Relaxed structures from a DFT study of a free-standing (110) film of 8 cation layers cut from monoclinic (P21/c) HfO2; with 3 HF taken up on each face per 38 Å² cell

They can include metastable forms, forms that only their symmetry keeps from distorting, and reference structures, such as a clean host or a free molecule. Many lattices were held, and may come from another functional. Learned potentials proposed many of the starting structures, and made any amorphous part.

A film (6 F, 6 H, 16 Hf and 32 O atoms), relaxed in r2SCAN+rVV10:
60
Lattice="5.2489 0 0 -0.8223 7.2154 0 0 0 30.2" pbc="T T F"
H 3.371 5.417 6.985
F 3.759 7.133 7.122
F 0.592 4.253 7.261
H 2.173 4.426 7.294
O 3.166 4.502 7.279
H 2.581 1.963 7.706
O 3.123 2.077 8.498
F 1.788 6.542 8.735
O 0.439 1.978 8.801
Hf 4.615 3.776 8.759
Hf 4.517 0.352 9.036
O 4.492 5.749 9.403
O 1.094 4.096 9.98
Hf 1.88 2.241 10.332
O 3.691 3.336 10.612
Hf 0.998 6.015 10.596
O 0.64 0.544 10.818
O 3.252 0.501 10.776
O -0.304 5.472 12.231
O 2.318 5.558 12.178
O 1.832 2.715 12.318
Hf 4.537 0.047 12.442
Hf 3.638 3.819 12.6
O 4.468 2.004 13.003
O 1.07 0.314 13.604
Hf 1.093 5.698 13.965
Hf 1.016 2.284 14.156
O 2.876 6.843 14.264
O 2.426 3.987 14.41
O -0.204 4.055 14.354
O 2.309 1.834 15.789
O 4.939 1.767 15.845
O 1.037 6.194 15.935
Hf 3.719 3.538 16.044
Hf 3.642 0.124 16.235
O 3.664 5.508 16.596
O 0.268 3.818 17.196
Hf 1.097 2.003 17.6
Hf 0.198 5.775 17.758
O 2.903 3.105 17.881
O 2.417 0.264 18.022
O 5.038 0.349 17.968
O 1.483 5.321 19.423
O 4.095 5.277 19.381
O 1.042 2.486 19.587
Hf 2.914 7.022 19.604
Hf 2.854 3.58 19.867
O 3.64 1.725 20.22
O 0.244 0.072 20.795
Hf 0.218 5.469 21.163
Hf 0.119 2.045 21.441
O 4.295 3.843 21.397
F 2.125 6.493 21.465
O 1.611 3.744 21.701
H 2.153 3.858 22.493
O 1.568 1.319 22.921
H 2.56 1.395 22.905
F 4.141 1.567 22.937
F 0.149 5.904 23.076
H 1.362 0.404 23.215

A film (6 F, 6 H, 16 Hf and 32 O atoms), relaxed in r2SCAN+rVV10:
60
Lattice="5.2489 0 0 -0.8223 7.2154 0 0 0 30.4" pbc="T T F"
H 3.368 5.415 6.986
F 3.753 7.131 7.123
F 0.59 4.256 7.267
H 2.17 4.425 7.296
O 3.163 4.5 7.28
H 2.576 1.959 7.706
O 3.117 2.074 8.499
F 1.781 6.54 8.736
O 0.433 1.975 8.801
Hf 4.61 3.773 8.76
Hf 4.511 0.348 9.037
O 4.485 5.746 9.405
O 1.088 4.093 9.981
Hf 1.874 2.237 10.331
O 3.686 3.332 10.612
Hf 0.992 6.012 10.597
O 0.633 0.541 10.819
O 3.246 0.497 10.777
O -0.31 5.468 12.233
O 2.311 5.554 12.179
O 1.826 2.712 12.317
Hf 4.53 0.042 12.443
Hf 3.632 3.816 12.6
O 4.461 1.999 13.003
O 1.065 0.309 13.604
Hf 1.087 5.694 13.969
Hf 1.011 2.28 14.151
O 2.871 6.836 14.267
O 2.42 3.983 14.41
O -0.21 4.05 14.355
O 2.305 1.828 15.783
O 4.936 1.759 15.844
O 1.029 6.186 15.941
Hf 3.714 3.534 16.046
Hf 3.637 0.114 16.238
O 3.655 5.499 16.606
O 0.26 3.812 17.2
Hf 1.092 1.991 17.58
Hf 0.193 5.77 17.771
O 2.896 3.097 17.878
O 2.407 0.266 18.017
O 5.026 0.342 17.969
O 1.478 5.326 19.419
O 4.091 5.262 19.408
O 1.04 2.481 19.573
Hf 2.892 7.018 19.609
Hf 2.858 3.58 19.868
O 3.611 1.712 20.237
O 0.234 0.075 20.757
Hf 0.186 5.475 21.198
Hf 0.174 2.047 21.382
O 4.293 3.794 21.418
F 2.077 6.514 21.487
O 1.609 3.824 21.66
H 2.148 3.832 22.461
F 1.537 1.493 22.734
H 3.176 1.236 22.952
O 4.154 1.317 23.061
F -0.115 5.869 23.074
H 4.494 0.481 23.414

A film (6 F, 6 H, 16 Hf and 32 O atoms), relaxed in r2SCAN+rVV10:
60
Lattice="5.2489 0 0 -0.8223 7.2154 0 0 0 30.6" pbc="T T F"
H 0.232 5.349 6.994
O 0.573 4.51 7.342
F 4.031 7.164 7.331
H 1.551 4.59 7.45
F 3.19 4.33 7.673
H 2.583 1.988 7.94
O 3.123 1.996 8.74
F 1.831 6.524 8.916
O 0.438 2.028 8.982
Hf 4.556 3.775 9.02
Hf 4.546 0.347 9.205
O 4.496 5.746 9.647
O 1.12 4.11 10.164
Hf 1.873 2.242 10.532
O 3.691 3.34 10.828
Hf 1.017 6.019 10.793
O 3.252 0.496 10.983
O 0.64 0.56 10.993
O -0.296 5.48 12.433
O 2.323 5.556 12.385
O 1.834 2.726 12.521
Hf 4.537 0.051 12.631
Hf 3.639 3.831 12.821
O 4.469 2.01 13.2
O 1.076 0.323 13.795
Hf 1.094 5.708 14.166
Hf 1.017 2.289 14.35
O 2.88 6.849 14.462
O 2.426 3.995 14.617
O -0.205 4.062 14.556
O 2.311 1.838 15.983
O 4.942 1.77 16.044
O 1.035 6.199 16.138
Hf 3.721 3.544 16.25
Hf 3.644 0.125 16.434
O 3.662 5.51 16.806
O 0.268 3.823 17.4
Hf 1.099 2.001 17.779
Hf 0.2 5.781 17.969
O 2.903 3.107 18.079
O 2.414 0.276 18.215
O 5.033 0.352 18.168
O 1.485 5.336 19.617
O 4.098 5.272 19.606
O 1.047 2.492 19.771
Hf 2.898 7.029 19.807
Hf 2.864 3.591 20.068
O 3.618 1.722 20.436
O 0.241 0.085 20.953
Hf 0.192 5.485 21.395
Hf 0.181 2.057 21.579
O 4.299 3.804 21.618
F 2.084 6.524 21.684
O 1.614 3.836 21.86
H 2.154 3.843 22.66
F 1.546 1.502 22.928
H 3.185 1.242 23.149
O 4.163 1.322 23.257
F -0.113 5.884 23.27
H 4.503 0.484 23.606
